Relaxed structures: Pnma PtGe(011) on P63/mmc Ru(10-10)

2 cells of PtGe(011) on 7 of Ru(10-10), with [1-11] along [1-21-6]; the film is strained by +1.2% and −3.0% in the plane and +0.7% along its normal. The learned potential PET-MAD placed the film on the substrate, for up to three pairs of terminations. DFT then relaxed up to 6 Å on each side of the interface, with the rest of the substrate held and the rest of the film rigid, and the same atoms of each slab alone.

The interface (32 Ge, 32 Pt and 70 Ru atoms), relaxed in r2SCAN+rVV10:
134
Lattice="2.6992 8.5338 0 -8.0975 4.2669 0 0 0 36" pbc="T T F"
Ru -5.397 3.196 6.505
Ru -2.698 3.196 6.505
Ru 0.001 3.196 6.505
Ru -5.397 7.463 6.505
Ru -2.698 7.463 6.505
Ru 0.001 7.463 6.505
Ru -5.397 11.73 6.505
Ru -1.348 1.063 7.167
Ru -6.746 5.33 7.167
Ru -4.047 5.33 7.167
Ru -1.348 5.33 7.167
Ru 1.352 5.33 7.167
Ru -4.047 9.597 7.167
Ru -1.348 9.597 7.167
Ru -4.05 3.199 8.691
Ru -1.35 3.199 8.691
Ru -6.749 7.466 8.691
Ru -4.05 7.466 8.691
Ru -1.35 7.466 8.691
Ru 1.349 7.466 8.691
Ru -4.05 11.732 8.691
Ru 0 1.065 9.46
Ru -5.399 5.332 9.46
Ru -2.699 5.332 9.46
Ru 0 5.332 9.46
Ru -5.399 9.598 9.46
Ru -2.699 9.598 9.46
Ru 0 9.598 9.46
Ru -5.399 3.2 11.045
Ru -2.7 3.2 11.045
Ru -0.001 3.2 11.045
Ru -5.399 7.466 11.045
Ru -2.7 7.466 11.045
Ru -0.001 7.466 11.045
Ru -5.399 11.733 11.045
Ru -1.353 1.056 11.805
Ru -6.742 5.321 11.796
Ru -4.042 5.33 11.817
Ru -1.349 5.338 11.812
Ru 1.347 5.343 11.807
Ru -4.051 9.602 11.801
Ru -1.349 9.594 11.804
Ru -6.753 7.468 13.344
Ru -4.045 3.195 13.403
Ru -1.334 3.197 13.366
Ru -4.033 7.464 13.391
Ru -1.35 7.468 13.426
Ru 1.34 7.462 13.412
Ru -4.038 11.722 13.392
Ru 0.034 1.047 14.092
Ru -5.403 5.339 14.144
Ru -5.404 9.597 14.146
Ru -2.694 9.601 14.133
Ru -2.682 5.324 14.164
Ru -0.011 5.335 14.162
Ru -0.008 9.593 14.168
Ru -2.683 3.19 15.607
Ru 0.008 3.182 15.596
Ru -5.425 7.463 15.583
Ru -5.435 3.22 15.686
Ru -2.647 7.45 15.694
Ru -0.033 7.42 15.747
Ru -5.359 11.726 15.658
Ru -1.277 1.056 16.342
Ru -4.043 5.35 16.414
Ru -4.018 9.53 16.371
Ru -1.387 9.691 16.439
Ru -6.762 5.345 16.486
Ru 1.29 5.258 16.465
Ru -1.324 5.28 16.559
Ge -4.979 7.14 17.928
Ge -3.103 3.677 17.982
Ge -5.463 10.767 18.048
Pt -0.654 2.941 18.137
Ge 0.148 8.992 18.238
Pt 0.126 6.642 18.755
Pt -0.12 0.253 18.895
Pt -5.322 4.731 18.872
Pt -2.775 6.174 18.986
Pt -3.825 9.039 19.039
Pt -6.621 8.537 19.226
Pt -1.463 10.476 19.332
Ge -0.969 4.678 19.934
Ge -6.99 6.257 20.06
Ge -1.686 8.095 20.087
Ge -3.728 11.373 20.079
Ge -2.326 2.347 20.995
Ge 1.048 7.417 21.015
Ge -4.298 5.266 21.057
Ge -4.988 8.767 21.199
Pt -0.521 0.903 21.875
Pt -4.543 2.965 22.045
Pt 0.838 5.128 22.014
Pt -3.184 7.221 22.005
Pt -2.035 4.588 22.281
Pt -4.804 11.061 22.332
Pt -6.128 6.736 22.385
Pt -0.725 8.849 22.366
Ge -0.27 3.105 23.262
Ge -6.3 4.442 23.268
Ge -0.901 6.576 23.268
Ge -2.969 9.505 23.262
Ge -3.63 3.572 24.255
Ge 1.769 5.706 24.255
Ge -4.258 7.04 24.26
Ge 1.14 9.174 24.26
Pt -2.449 5.552 25.184
Pt -6.509 7.678 25.188
Pt -1.111 9.812 25.188
Pt -5.148 11.952 25.184
Pt -1.365 2.853 25.506
Pt -5.345 5.026 25.513
Pt 0.053 7.16 25.513
Pt -4.064 9.253 25.506
Ge -0.223 4.852 26.422
Ge -7.597 5.68 26.419
Ge -2.199 7.813 26.419
Ge -2.922 11.253 26.422
Ge -2.916 1.912 27.53
Ge -3.558 5.372 27.523
Ge 1.84 7.506 27.523
Ge -5.615 8.313 27.53
Pt -1.696 3.908 28.331
Pt -5.861 5.981 28.337
Pt -0.463 8.114 28.337
Pt -4.395 10.309 28.331
Pt -0.664 1.267 28.586
Pt -4.709 3.401 28.606
Pt 0.689 5.534 28.606
Pt -3.363 7.667 28.586
Ge 0.599 3.238 29.536
Ge -7.031 3.975 29.535
Ge -1.633 6.109 29.535
Ge -2.1 9.639 29.536

The strained slab of Pnma PtGe(011) alone (32 Ge and 32 Pt atoms), relaxed in r2SCAN+rVV10:
64
Lattice="2.6992 8.5338 0 -8.0975 4.2669 0 0 0 25.6" pbc="T T F"
Ge -2.897 3.883 6.967
Ge -5.014 6.787 6.964
Ge 0.385 8.921 6.964
Ge -5.596 10.284 6.967
Pt -1.149 2.349 8.035
Pt -5.147 4.505 8.016
Pt 0.251 6.639 8.016
Pt -3.848 8.75 8.035
Pt -2.793 6.141 8.207
Pt -6.726 8.331 8.204
Pt 2.605 8.274 8.207
Pt -1.327 10.465 8.204
Ge -0.937 4.664 8.983
Ge -6.966 6.004 8.98
Ge -1.567 8.138 8.98
Ge -3.636 11.064 8.983
Ge -2.314 2.234 10.172
Ge -4.239 5.208 10.165
Ge 1.159 7.341 10.165
Ge -5.014 8.634 10.172
Pt -0.446 0.803 11.063
Pt -4.535 2.912 11.053
Pt 0.864 5.045 11.054
Pt -3.146 7.203 11.063
Pt -2.014 4.528 11.345
Pt -6.117 6.643 11.345
Pt -0.719 8.777 11.345
Pt -4.713 10.928 11.345
Ge -0.241 3.028 12.3
Ge -6.27 4.366 12.306
Ge -0.872 6.499 12.306
Ge -2.94 9.428 12.3
Ge -3.6 3.496 13.293
Ge -4.229 6.963 13.298
Ge 1.17 9.097 13.298
Ge -6.299 9.896 13.293
Pt -2.42 5.475 14.222
Pt -6.48 7.601 14.225
Pt -1.081 9.735 14.225
Pt -5.119 11.875 14.222
Pt -1.336 2.776 14.544
Pt -4.035 9.176 14.544
Pt -5.316 4.949 14.551
Pt 0.082 7.083 14.551
Ge -0.193 4.776 15.46
Ge -7.568 5.603 15.457
Ge -2.169 7.736 15.457
Ge -2.893 11.176 15.46
Ge -2.887 1.835 16.568
Ge -3.529 5.295 16.561
Ge 1.87 7.429 16.561
Ge -5.586 8.236 16.568
Pt -1.666 3.831 17.369
Pt -5.832 5.904 17.375
Pt -0.433 8.037 17.375
Pt -4.365 10.232 17.369
Pt -0.635 1.19 17.623
Pt -4.68 3.324 17.644
Pt 0.719 5.457 17.644
Pt -3.334 7.59 17.623
Ge 0.628 3.162 18.573
Ge -7.002 3.898 18.573
Ge -1.604 6.032 18.573
Ge -2.071 9.562 18.573
